Relaxed point defects in Cu2GeBeS4 (I-4)

Each is one defect in a periodic cell, named by the atoms that it adds and removes. Nearby atoms may have rearranged, and its site needn't be the most stable one. Unless it was free, the lattice is the bulk crystal's, which may come from another functional.

Be in place of one S atom (Be7Cu12Ge6S23, charge -1, atomic moments summing to 0.8 μB), loosely relaxed in r2SCAN+rVV10:
48
Lattice="2.5952 -7.7855 -5.0323 2.5952 7.7855 -5.0323 7.7855 -2.5952 5.0323" pbc="T T T"
Be 7.576 -0.132 -7.65
Cu 5.149 -2.522 -7.599
Cu 4.715 2.74 -7.326
S 3.851 -3.932 -6.432
S 6.522 -1.275 -6.296
S 3.711 1.128 -6.269
Cu 7.99 -2.533 -5.131
Cu 7.783 2.545 -5.077
Ge 5.162 -5.182 -5.023
Ge 5.177 -0.038 -5.008
Cu 2.585 2.627 -4.974
Cu 3.171 -7.59 -4.424
S 6.634 -3.795 -3.929
S 11.607 -3.742 -3.753
S 3.978 -1.411 -3.696
S 9.176 -1.293 -3.703
S 6.368 1.385 -3.74
S 3.935 3.861 -3.66
Be 4.057 -5.97 -3.27
Be 5.314 -2.777 -2.738
Cu 7.735 -5.254 -2.575
Be 10.321 -2.63 -2.545
Cu 2.569 -0.062 -2.47
Cu 7.707 0.007 -2.502
Be 5.132 2.606 -2.516
S 4.224 -4.421 -1.977
S 6.399 -6.675 -1.391
S 9.087 -3.852 -1.359
S 6.342 -1.462 -1.361
S 6.519 3.796 -1.395
S 3.938 1.378 -1.336
S 9.128 1.378 -1.325
S 9.304 -9.025 -1.155
S 1.151 -1.289 -1.181
Ge 2.682 -2.721 -0.111
Ge 7.807 -7.78 -0.038
Cu 10.396 -5.191 -0.046
Ge 7.755 -2.6 -0.043
Cu 5.138 -0.032 0.007
Ge 7.8 2.608 0.011
S 8.922 -6.299 1.289
S 6.478 -3.914 1.259
S 8.982 -1.286 1.311
S 6.576 1.203 1.29
S 3.764 -1.229 1.365
Be 7.794 -0.007 2.531
Be 7.713 -5.05 2.57
Cu 5.267 -2.45 2.567

Be in place of one S atom (Be7Cu12Ge6S23, charge -3, atomic moments summing to 0.7 μB), loosely relaxed in r2SCAN+rVV10:
48
Lattice="2.5952 -7.7855 -5.0323 2.5952 7.7855 -5.0323 7.7855 -2.5952 5.0323" pbc="T T T"
Be 7.441 -0.183 -7.751
Cu 4.891 2.263 -7.701
Cu 5.141 -2.563 -7.594
S 3.859 -3.953 -6.38
S 6.503 -1.296 -6.309
S 3.717 1.116 -6.216
Cu 8.082 -2.414 -5.119
Ge 5.221 -5.165 -4.977
Cu 2.622 -2.633 -4.968
Ge 5.199 -0.034 -4.999
Cu 2.582 2.626 -4.936
Cu 3.105 -7.312 -4.38
S 6.664 -3.673 -3.933
S 11.571 -3.771 -3.711
S 4.014 -1.377 -3.653
S 6.426 1.379 -3.737
S 3.983 3.859 -3.68
S 9.272 -1.275 -3.633
Be 4.391 -5.935 -3.123
Be 5.332 -2.747 -2.684
Cu 7.734 -5.208 -2.626
Be 10.303 -2.658 -2.482
Cu 7.77 -0.002 -2.493
Be 5.183 2.61 -2.526
Cu 2.584 -0.057 -2.432
S 5.983 -6.491 -1.862
S 4.091 -4.207 -1.862
S 6.521 3.801 -1.35
S 9.085 -3.923 -1.289
S 6.388 -1.444 -1.313
S 3.99 1.401 -1.345
S 9.141 1.397 -1.27
S 9.36 -9.048 -1.086
S 1.14 -1.19 -1.069
Ge 2.698 -2.679 -0.165
Ge 7.784 -7.529 -0.078
Cu 5.191 -5.206 -0.079
Ge 7.766 -2.633 0.003
Cu 5.134 -0.038 0.027
Ge 7.785 2.593 0.07
S 6.508 -3.957 1.302
S 8.994 -1.293 1.333
S 6.579 1.158 1.344
S 3.754 -1.258 1.368
S 9.057 -6.297 1.546
Cu 5.287 -2.442 2.634
Be 7.804 -0.067 2.62
Be 7.804 -5.049 2.657

Be in place of one Ge atom (Be7Cu12Ge5S24, charge -2), relaxed in r2SCAN+rVV10:
48
Lattice="2.5952 -7.7855 -5.0323 2.5952 7.7855 -5.0323 7.7855 -2.5952 5.0323" pbc="T T T"
Cu 5.193 -0.001 -10.03
Cu 5.235 -2.555 -7.502
Be 7.729 -0.053 -7.489
Cu 5.161 2.563 -7.502
S 3.841 -3.978 -6.357
S 6.488 -1.127 -6.279
S 3.906 1.128 -6.282
Cu 7.753 -2.561 -5.062
Cu 2.641 2.538 -5.052
Ge 5.203 -5.197 -5.045
Cu 2.636 -2.562 -4.997
Be 5.193 -0.005 -5.043
Ge 10.364 0.009 -5.012
Cu 7.73 2.558 -4.986
Ge 5.188 5.171 -5.044
S 4.067 -1.292 -3.795
S 6.303 1.29 -3.787
S 3.985 -6.531 -3.706
S 6.396 -3.837 -3.714
S 11.593 -3.838 -3.689
S 9.155 -1.356 -3.707
S 3.971 3.841 -3.716
Be 5.128 -2.544 -2.582
Cu 2.631 -0.041 -2.573
Cu 7.733 0.044 -2.558
Be 5.233 2.543 -2.585
Cu 7.784 -5.18 -2.522
Be 10.428 -2.526 -2.458
Be 10.38 2.584 -2.517
Cu 7.781 5.183 -2.508
S 9.139 -8.995 -1.308
S 6.432 -6.57 -1.316
S 3.957 -3.808 -1.329
S 9.143 -3.805 -1.322
S 1.237 -1.378 -1.318
S 6.427 -1.381 -1.328
S 3.944 1.37 -1.343
S 9.147 1.362 -1.317
S 6.415 3.803 -1.316
Ge 7.78 -2.595 -0.014
Cu 5.177 -0.004 0.006
Ge 7.804 2.608 -0.013
S 9.016 -6.423 1.315
S 6.563 -3.964 1.31
S 8.992 -1.25 1.324
S 3.795 -1.242 1.32
S 6.574 1.246 1.306
Be 7.789 -0.001 2.513

Be in place of one Ge atom (Be7Cu12Ge5S24, charge -1, atomic moments summing to 0.9 μB), loosely relaxed in r2SCAN+rVV10:
48
Lattice="2.5952 -7.7855 -5.0323 2.5952 7.7855 -5.0323 7.7855 -2.5952 5.0323" pbc="T T T"
Cu 5.191 0 -10.037
Cu 5.241 -2.553 -7.51
Be 7.732 -0.052 -7.486
Cu 5.154 2.563 -7.507
S 3.847 -3.974 -6.359
S 6.482 -1.131 -6.275
S 3.911 1.131 -6.285
Cu 7.741 -2.574 -5.064
Cu 2.642 2.543 -5.063
Ge 5.2 -5.204 -5.043
Cu 2.633 -2.561 -5.007
Be 5.191 -0.009 -5.017
Ge 10.376 0.009 -5.021
Cu 7.724 2.55 -4.986
Ge 5.189 5.186 -5.034
S 4.056 -1.297 -3.792
S 6.302 1.294 -3.779
S 3.979 -6.535 -3.703
S 6.392 -3.836 -3.707
S 11.6 -3.841 -3.697
S 9.148 -1.349 -3.72
S 3.973 3.836 -3.721
Be 5.124 -2.548 -2.563
Cu 2.625 -0.046 -2.572
Cu 7.734 0.049 -2.561
Be 5.228 2.547 -2.566
Cu 7.786 -5.18 -2.526
Be 10.428 -2.534 -2.461
Cu 7.784 5.183 -2.512
S 9.142 -8.999 -1.312
S 6.434 -6.565 -1.316
S 3.949 -3.812 -1.314
S 9.146 -3.803 -1.329
S 1.237 -1.377 -1.316
S 6.428 -1.376 -1.329
S 3.939 1.367 -1.341
S 9.148 1.367 -1.324
S 6.42 3.808 -1.318
Ge 7.784 -2.595 -0.014
Cu 5.174 -0.007 0.002
Ge 7.798 2.606 -0.011
S 9.023 -6.424 1.313
S 6.564 -3.957 1.303
S 9.002 -1.251 1.32
S 3.801 -1.239 1.326
S 6.576 1.24 1.303
Be 7.788 -5.195 2.513
Be 7.793 -0.001 2.517

Ge in place of one S atom (Be6Cu12Ge7S23, charge -2), loosely relaxed in r2SCAN+rVV10:
48
Lattice="2.5952 -7.7855 -5.0323 2.5952 7.7855 -5.0323 7.7855 -2.5952 5.0323" pbc="T T T"
Cu 5.205 -2.553 -7.574
Be 7.837 -0.091 -7.509
Cu 5.088 2.634 -7.526
S 3.861 -3.939 -6.397
S 6.579 -1.289 -6.299
S 3.79 1.2 -6.293
Ge 5.217 -0.022 -5.055
Ge 5.08 -5.297 -4.959
Cu 2.627 -2.602 -5.031
Cu 7.864 -2.616 -4.984
Cu 2.614 2.643 -4.988
S 6.43 -3.832 -3.753
S 11.575 -3.83 -3.745
S 3.999 -1.352 -3.717
S 9.209 -1.336 -3.7
S 6.422 1.363 -3.743
S 4.016 3.894 -3.734
Ge 3.832 -6.659 -3.57
Be 5.215 -2.655 -2.561
Cu 7.747 -5.212 -2.52
Be 10.381 -2.602 -2.514
Cu 2.624 0.028 -2.532
Cu 7.784 0.007 -2.517
Be 5.2 2.607 -2.546
S 3.914 -3.834 -1.372
S 3.985 1.432 -1.383
S 9.158 -8.967 -1.338
S 6.388 -6.604 -1.333
S 9.132 -3.831 -1.33
S 1.24 -1.35 -1.347
S 6.412 -1.385 -1.332
S 9.142 1.392 -1.309
S 6.457 3.815 -1.336
Cu 10.317 5.148 -0.067
Ge 7.827 -7.716 0.004
Cu 5.177 -5.178 -0.038
Ge 7.79 -2.583 -0.024
Ge 2.664 -2.527 -0.024
Cu 5.15 0.022 -0.038
Ge 7.755 2.58 0.022
S 6.559 -3.949 1.276
S 8.987 -1.229 1.314
S 6.535 1.211 1.311
S 8.998 -6.338 1.367
S 3.893 -1.244 1.364
Be 7.771 -5.152 2.515
Cu 5.253 -2.611 2.544
Be 7.796 0.039 2.53

Ge in place of one S atom (Be6Cu12Ge7S23, charge -1, atomic moments summing to 0.6 μB), loosely relaxed in r2SCAN+rVV10:
48
Lattice="2.5952 -7.7855 -5.0323 2.5952 7.7855 -5.0323 7.7855 -2.5952 5.0323" pbc="T T T"
Cu 5.212 -2.546 -7.584
Be 7.828 -0.065 -7.429
Cu 5.048 2.656 -7.44
S 3.87 -3.936 -6.409
S 6.585 -1.3 -6.285
S 3.811 1.16 -6.304
Ge 5.121 -5.261 -4.99
Cu 2.642 -2.605 -5.039
Cu 7.874 -2.633 -4.977
Ge 5.227 -0.041 -5.029
Cu 2.618 2.603 -5.019
S 11.571 -3.841 -3.753
S 6.432 -3.831 -3.733
S 3.992 -1.359 -3.704
S 9.209 -1.336 -3.696
S 6.415 1.363 -3.733
S 3.994 3.867 -3.738
Ge 3.836 -6.661 -3.589
Be 5.227 -2.632 -2.553
Cu 7.77 -5.206 -2.525
Be 10.376 -2.623 -2.524
Cu 2.609 0.02 -2.538
Cu 7.785 0.011 -2.517
Be 5.195 2.605 -2.538
S 9.124 -8.96 -1.38
S 3.965 1.425 -1.378
S 6.438 -6.597 -1.294
S 3.949 -3.818 -1.337
S 9.142 -3.833 -1.326
S 6.422 -1.376 -1.327
S 1.239 -1.349 -1.325
S 9.154 1.386 -1.322
S 6.457 3.819 -1.347
Cu 10.284 5.19 -0.082
Ge 7.835 -7.751 0.015
Cu 5.196 -5.176 -0.001
Ge 2.613 -2.56 -0.014
Ge 7.798 -2.582 -0.028
Cu 5.154 0.018 -0.044
Ge 7.764 2.58 -0.006
S 9.011 -6.359 1.342
S 6.574 -3.928 1.296
S 3.816 -1.221 1.308
S 8.993 -1.227 1.309
S 6.544 1.223 1.288
Be 7.779 -5.155 2.515
Cu 5.195 -2.58 2.483
Be 7.801 0.051 2.511

Ge in place of one Cu atom (Be6Cu11Ge7S24, charge +3), relaxed in r2SCAN+rVV10:
48
Lattice="2.5952 -7.7855 -5.0323 2.5952 7.7855 -5.0323 7.7855 -2.5952 5.0323" pbc="T T T"
Cu 5.193 -2.578 -7.542
Be 7.794 -0.08 -7.47
S 3.807 -3.941 -6.379
S 6.535 -1.239 -6.307
S 3.856 1.226 -6.341
Ge 5.251 -5.107 -5.149
Cu 7.761 -2.656 -5.007
Ge 12.97 -2.592 -5.026
Ge 5.181 0 -5.01
Cu 2.626 2.59 -5.025
Cu 7.754 2.596 -5.032
Ge 10.271 0.044 -4.925
Ge 5.267 5.136 -4.932
S 3.961 -6.517 -3.716
S 6.374 -3.866 -3.684
S 11.6 -3.848 -3.709
S 3.949 -1.365 -3.722
S 9.113 -1.392 -3.696
S 6.408 1.35 -3.72
S 3.958 3.835 -3.699
Be 10.299 2.593 -2.584
Cu 2.582 -5.174 -2.514
Cu 7.788 -5.181 -2.522
Be 5.176 -2.567 -2.522
Cu 2.613 0.012 -2.54
Cu 7.773 0 -2.512
Be 5.194 2.573 -2.539
Cu 7.789 5.176 -2.513
Be 10.351 -2.52 -2.444
S 9.126 -8.999 -1.322
S 6.435 -6.565 -1.332
S 3.932 -3.797 -1.338
S 9.144 -3.814 -1.338
S 1.264 -1.354 -1.325
S 6.424 -1.371 -1.326
S 9.177 1.346 -1.344
S 3.968 1.358 -1.324
S 6.417 3.811 -1.327
Ge 7.747 2.512 -0.117
Cu 10.357 -5.184 -0.002
Ge 7.786 -2.585 -0.038
Cu 5.228 0.005 0.019
S 8.998 -6.411 1.321
S 6.553 -3.936 1.274
S 9.022 -1.25 1.285
S 3.846 -1.209 1.344
S 6.586 1.262 1.328
Be 7.87 0.019 2.427

Ge in place of one Cu atom (Be6Cu11Ge7S24, charge +1), loosely relaxed in r2SCAN+rVV10:
48
Lattice="2.5952 -7.7855 -5.0323 2.5952 7.7855 -5.0323 7.7855 -2.5952 5.0323" pbc="T T T"
Cu 5.234 -2.612 -7.548
Cu 5.18 2.6 -7.536
S 6.551 -1.204 -6.38
S 3.833 1.214 -6.36
S 3.843 -3.965 -6.345
Ge 5.26 -5.125 -5.064
Cu 7.79 -2.573 -5.052
Cu 2.604 -2.595 -5.022
Ge 5.203 0.004 -5.046
Ge 10.314 0.067 -5.014
Cu 7.808 2.595 -4.971
Ge 5.267 5.106 -5.031
S 4.081 -6.438 -3.655
S 6.439 -3.794 -3.713
S 3.995 -1.352 -3.739
S 9.143 -1.343 -3.723
S 6.406 1.354 -3.711
S 3.97 3.818 -3.736
S 11.409 -3.984 -3.54
Cu 2.634 0.06 -2.586
Be 5.223 -7.793 -2.497
Cu 7.78 -5.165 -2.51
Be 5.199 -2.586 -2.517
Be 10.296 -2.568 -2.454
Cu 7.778 0.013 -2.502
Be 10.381 2.544 -2.542
Be 5.186 2.587 -2.535
Cu 7.77 5.174 -2.503
S 1.452 -1.535 -1.479
S 9.004 -8.838 -1.431
S 6.404 -6.526 -1.316
S 4.016 -3.865 -1.318
S 9.106 -3.805 -1.272
S 6.415 -1.366 -1.308
S 3.955 1.382 -1.334
S 9.143 1.379 -1.302
S 6.412 3.817 -1.331
Ge 7.749 -2.587 0.018
Cu 5.146 -0.022 0.003
Cu 10.375 -0.027 0.002
Ge 7.709 2.548 -0.027
Ge 10.352 5.12 -0.049
S 9.013 -6.447 1.306
S 3.801 -1.263 1.314
S 8.971 -1.226 1.329
S 6.505 1.229 1.303
S 6.577 -3.946 1.368
Be 7.792 0.07 2.468

Ge in place of one Cu atom (Be6Cu11Ge7S24, charge +2, atomic moments summing to 0.7 μB), loosely relaxed in r2SCAN+rVV10:
48
Lattice="2.5952 -7.7855 -5.0323 2.5952 7.7855 -5.0323 7.7855 -2.5952 5.0323" pbc="T T T"
Cu 5.195 -2.595 -7.553
Be 7.803 -0.04 -7.505
Cu 5.177 2.604 -7.541
S 3.826 -3.959 -6.356
S 6.539 -1.224 -6.354
S 3.844 1.215 -6.352
Ge 5.26 -5.123 -5.103
Cu 7.789 -2.598 -5.034
Ge 5.195 -0.001 -5.026
Ge 10.304 0.06 -4.985
Cu 2.608 2.575 -5.025
Cu 7.781 2.595 -4.998
Ge 5.261 5.126 -4.991
S 4.034 -6.465 -3.676
S 6.413 -3.82 -3.708
S 3.974 -1.362 -3.728
S 9.141 -1.355 -3.716
S 6.409 1.351 -3.71
S 3.965 3.83 -3.718
S 11.504 -3.91 -3.642
Cu 2.616 0.012 -2.551
Be 10.338 2.564 -2.56
Cu 7.779 -5.172 -2.519
Be 5.191 -2.579 -2.517
Be 10.327 -2.549 -2.459
Cu 7.778 0.004 -2.505
Be 5.187 2.582 -2.536
Cu 7.778 5.18 -2.506
S 9.057 -8.912 -1.378
S 1.342 -1.456 -1.39
S 6.415 -6.545 -1.324
S 3.972 -3.832 -1.327
S 9.129 -3.813 -1.311
S 6.421 -1.369 -1.314
S 3.958 1.363 -1.334
S 9.157 1.361 -1.317
S 6.414 3.814 -1.331
Ge 7.727 2.531 -0.07
Cu 10.376 -5.189 0.006
Ge 7.772 -2.59 -0.01
Cu 5.187 -0.007 0.014
Ge 10.375 5.176 -0.015
S 9.004 -6.428 1.316
S 6.564 -3.939 1.325
S 3.818 -1.237 1.325
S 8.996 -1.245 1.317
S 6.547 1.245 1.32
Be 7.825 0.041 2.455

Ge in place of one Be atom (Be5Cu12Ge7S24, charge +2), loosely relaxed in r2SCAN+rVV10:
48
Lattice="2.5952 -7.7855 -5.0323 2.5952 7.7855 -5.0323 7.7855 -2.5952 5.0323" pbc="T T T"
Cu 5.18 0.013 -10.044
Cu 5.185 -2.584 -7.528
Cu 5.18 2.599 -7.548
S 3.835 -3.972 -6.359
S 6.565 -1.237 -6.36
S 3.83 1.22 -6.367
Ge 5.135 -0.07 -5.105
Ge 5.125 -5.141 -4.969
Cu 7.776 -2.575 -4.983
S 6.488 1.301 -3.811
S 3.897 3.877 -3.809
S 3.956 -6.549 -3.699
S 6.41 -3.835 -3.701
S 11.611 -3.825 -3.697
S 3.968 -1.366 -3.716
S 9.166 -1.342 -3.708
Cu 2.572 -0.02 -2.553
Be 5.188 -7.768 -2.512
Cu 7.784 -5.183 -2.515
Be 5.2 -2.592 -2.515
Be 10.36 -2.599 -2.515
Cu 7.785 -0.014 -2.496
Ge 5.195 2.585 -2.513
S 9.136 -9.006 -1.315
S 6.438 -6.57 -1.324
S 3.957 -3.822 -1.332
S 9.142 -3.82 -1.324
S 1.218 -1.357 -1.322
S 6.427 -1.378 -1.315
S 9.139 1.379 -1.344
S 3.888 1.288 -1.238
S 6.498 3.894 -1.235
Ge 2.645 -2.535 -0.079
Ge 7.791 -7.778 -0.003
Cu 5.236 -5.16 -0.018
Cu 10.369 -5.201 0.006
Ge 7.798 -2.599 -0.015
Cu 10.345 -0.036 -0.033
Cu 5.217 -0.038 0.052
Ge 7.855 2.541 0.063
S 9 -6.432 1.322
S 6.578 -3.936 1.316
S 3.796 -1.243 1.334
S 8.99 -1.24 1.323
S 6.563 1.243 1.337
Be 7.792 -5.185 2.492
Cu 5.21 -2.572 2.491
Be 7.774 -0.016 2.526

Ge in place of one Be atom (Be5Cu12Ge7S24, charge +1, atomic moments summing to 0.8 μB), loosely relaxed in r2SCAN+rVV10:
48
Lattice="2.5952 -7.7855 -5.0323 2.5952 7.7855 -5.0323 7.7855 -2.5952 5.0323" pbc="T T T"
Cu 5.187 0.009 -10.034
Cu 5.184 -2.608 -7.519
Be 7.779 -0.013 -7.539
Cu 5.156 2.622 -7.508
S 6.581 -1.283 -6.365
S 3.839 1.193 -6.353
S 3.85 -3.986 -6.336
Ge 5.188 -0.074 -5.103
Cu 2.595 -2.603 -5.018
Cu 7.789 -2.583 -4.953
Ge 5.115 -5.203 -4.945
S 6.545 1.245 -3.872
S 3.83 3.958 -3.911
S 6.39 -3.844 -3.701
S 11.632 -3.823 -3.664
S 3.974 -1.345 -3.718
S 9.189 -1.339 -3.688
S 3.921 -6.554 -3.636
Cu 2.55 0.007 -2.593
Cu 7.793 -5.183 -2.533
Be 5.188 -2.587 -2.525
Be 10.378 -2.603 -2.51
Cu 7.783 -0.024 -2.493
Ge 5.166 2.587 -2.502
S 1.193 -1.328 -1.37
S 9.12 1.392 -1.361
S 9.168 -8.983 -1.303
S 6.454 -6.586 -1.349
S 3.936 -3.779 -1.334
S 9.146 -3.822 -1.326
S 6.424 -1.38 -1.32
S 6.586 3.951 -1.174
S 3.798 1.189 -1.138
Cu 5.223 -5.158 -0.073
Ge 2.588 -2.506 -0.088
Cu 10.341 -0.035 -0.073
Ge 7.793 -7.779 -0.001
Ge 7.796 -2.597 -0.022
Cu 5.23 -0.065 0.081
Ge 7.871 2.581 0.063
S 8.995 -6.422 1.323
S 6.562 -3.945 1.285
S 3.789 -1.273 1.35
S 8.982 -1.212 1.292
S 6.587 1.249 1.325
Be 7.77 -5.179 2.484
Cu 5.259 -2.558 2.497
Be 7.788 0.008 2.526

Be in place of one Cu atom (Be13Cu23Ge12S48, charge +1), relaxed in r2SCAN+rVV10:
96
Lattice="-7.7855 -7.7855 -5.0323 7.7855 -7.7855 -5.0323 5.1904 -5.1904 10.0646" pbc="T T T"
S 1.309 -14.397 -8.81
Cu -0.004 -12.989 -7.557
S 1.356 -11.609 -6.36
S 1.352 -16.792 -6.33
S -3.868 -11.559 -6.345
Ge 5.21 -10.375 -5.077
Ge 0.004 -15.559 -5.013
Cu 2.61 -12.949 -5.016
Ge -5.197 -10.359 -4.989
Ge 0.001 -10.388 -5.036
Be -7.783 -7.784 -5.028
Cu -2.583 -7.778 -5.025
Cu 2.589 -7.792 -5.036
S 6.483 -8.959 -3.779
S 3.976 -16.942 -3.703
S 1.231 -14.207 -3.707
S -1.217 -11.738 -3.72
S 4.016 -11.699 -3.717
S -3.969 -9.007 -3.698
S 1.22 -9.037 -3.719
S 3.967 -6.556 -3.697
S -1.205 -6.544 -3.711
Cu 2.599 -15.572 -2.516
Be 0.006 -12.97 -2.514
Be 5.204 -12.974 -2.513
Cu -2.595 -10.384 -2.518
Cu 2.609 -10.381 -2.52
Cu 7.787 -10.366 -2.519
Be -5.204 -7.804 -2.493
Be 0.006 -7.794 -2.515
Be 5.21 -7.763 -2.502
Cu -2.594 -5.201 -2.517
Cu 2.597 -5.182 -2.505
S -1.219 -14.205 -1.317
S 3.951 -14.185 -1.317
S 1.248 -11.75 -1.321
S 6.439 -11.747 -1.319
S -1.242 -9.007 -1.317
S 3.974 -9.004 -1.328
S -3.964 -6.568 -1.311
S 1.248 -6.575 -1.318
S 6.429 -6.554 -1.302
S -1.229 -3.818 -1.34
S 4.022 -19.453 -1.247
Cu 0.029 -15.59 -0.009
Cu 5.192 -15.561 0.003
Ge 2.595 -12.968 0.001
Ge 7.798 -12.965 0.001
Cu -5.176 -10.388 0.001
Cu 0.012 -10.373 0
Cu 5.194 -10.379 0.003
Ge -2.599 -7.796 0
Ge 2.612 -7.787 -0.007
Cu -0.008 -5.202 -0.011
Cu 5.167 -5.173 -0.004
S 3.815 -16.804 1.325
S 1.375 -14.329 1.321
S 6.577 -14.322 1.31
S -1.374 -11.628 1.298
S 3.817 -11.621 1.319
S 9.022 -11.619 1.327
S 1.394 -9.141 1.312
S 6.581 -9.141 1.328
S -1.382 -6.437 1.312
S 3.815 -6.432 1.316
S 1.367 -3.953 1.313
Be 2.593 -15.553 2.526
Be 7.776 -15.579 2.505
Cu -0.016 -12.984 2.516
Cu 5.2 -12.975 2.515
Cu 10.402 -12.97 2.525
Be -2.57 -10.398 2.502
Be 2.607 -10.379 2.516
Be 7.794 -10.39 2.523
Cu 0.01 -7.787 2.508
Cu 5.198 -7.781 2.522
Be 2.594 -5.198 2.515
S 9.025 -14.353 3.703
S 3.842 -14.349 3.718
S 1.356 -11.61 3.709
S 6.549 -11.593 3.723
S -1.369 -9.154 3.698
S 3.837 -9.16 3.722
S 9.07 -9.196 3.716
S 1.353 -6.407 3.717
S 3.835 -3.979 3.708
Ge -0.019 -10.389 4.984
Ge 5.195 -10.372 5.038
Cu 2.569 -7.804 5.035
Ge 5.196 -5.2 5.01
Ge 10.387 -10.398 5.076
S 1.185 -9.071 6.346
S 3.963 -6.546 6.332
S 6.413 -9.007 6.357
Be 5.171 -7.768 7.531
S 6.361 -6.496 8.813

One Cu vacancy (Be12Cu23Ge12S48, charge -1), relaxed in r2SCAN+rVV10:
95
Lattice="-7.7855 -7.7855 -5.0323 7.7855 -7.7855 -5.0323 5.1904 -5.1904 10.0646" pbc="T T T"
Cu 0.026 -15.521 -10.027
S 1.349 -14.269 -8.684
S 1.299 -11.624 -6.408
S 1.359 -16.78 -6.344
S -3.83 -11.595 -6.342
Cu -2.559 -13.009 -5.058
Cu 2.55 -12.951 -5.064
Ge 0.029 -10.403 -5.078
Ge -5.188 -10.374 -5.041
Ge 5.186 -10.372 -5.024
Cu -2.592 -7.782 -5.029
S 3.975 -16.928 -3.711
S 1.203 -14.227 -3.728
S -1.207 -11.728 -3.73
S 3.963 -11.747 -3.728
S -3.98 -9.022 -3.715
S 1.21 -9.032 -3.727
S 6.406 -9.019 -3.714
S -1.217 -6.538 -3.713
S 3.974 -6.549 -3.721
Cu 2.581 -15.573 -2.521
Be -0.001 -12.974 -2.536
Be 5.176 -12.982 -2.513
Cu -2.598 -10.386 -2.531
Cu 2.596 -10.383 -2.523
Cu 7.79 -10.371 -2.51
Be -5.219 -7.763 -2.546
Be -0.001 -7.795 -2.527
Be 5.21 -7.758 -2.487
Cu -2.606 -5.187 -2.515
Cu 2.605 -5.185 -2.511
S 6.48 -6.54 -1.374
S 3.941 -19.367 -1.3
S -1.233 -14.19 -1.317
S 3.95 -14.207 -1.304
S 1.238 -11.761 -1.321
S 6.425 -11.761 -1.321
S -1.243 -9.006 -1.32
S 3.947 -9.002 -1.324
S -3.961 -6.567 -1.316
S 1.234 -6.572 -1.323
S -1.245 -3.808 -1.315
Ge 2.609 -18.131 0.043
Cu 0.004 -15.573 0
Ge -2.593 -12.973 -0.004
Ge 2.589 -12.982 -0.002
Ge 7.78 -12.977 0.004
Cu -5.189 -10.376 -0.003
Cu 0.005 -10.377 0.004
Cu 5.179 -10.383 -0.003
Ge -2.605 -7.783 -0.006
Ge 2.6 -7.784 -0.008
Ge 7.749 -7.762 -0.041
Cu -0.01 -5.196 -0.004
Cu 5.154 -15.615 0.055
S 1.375 -14.328 1.321
S 6.569 -14.337 1.316
S -1.386 -11.613 1.319
S 3.802 -11.623 1.316
S 9.005 -11.621 1.317
S 1.383 -9.135 1.318
S 6.571 -9.142 1.309
S -1.386 -6.434 1.321
S 3.817 -6.427 1.306
S 1.377 -3.947 1.31
S 3.828 -16.871 1.386
Be 2.616 -15.589 2.491
Be 7.764 -15.596 2.548
Cu -0.011 -12.977 2.516
Cu 5.191 -12.98 2.513
Cu 10.39 -12.965 2.529
Be -2.597 -10.374 2.539
Be 2.586 -10.386 2.525
Be 7.788 -10.375 2.514
Cu -0.006 -7.79 2.522
Cu 5.199 -7.781 2.515
Be 2.595 -5.189 2.505
S 3.831 -14.354 3.718
S 9.026 -14.354 3.713
S 1.346 -11.596 3.724
S 6.543 -11.594 3.711
S -1.352 -9.166 3.735
S 3.835 -9.161 3.712
S 9.024 -9.168 3.718
S 1.355 -6.402 3.709
S 3.833 -3.972 3.71
Cu 7.782 -12.978 5.029
Ge 5.191 -10.377 5.031
Cu 2.582 -7.79 5.028
Ge -0.027 -10.412 5.074
S 1.207 -9.022 6.346
S 3.97 -6.543 6.344
S 6.404 -9.021 6.355
Be 5.186 -7.777 7.556
S 6.414 -6.555 8.761
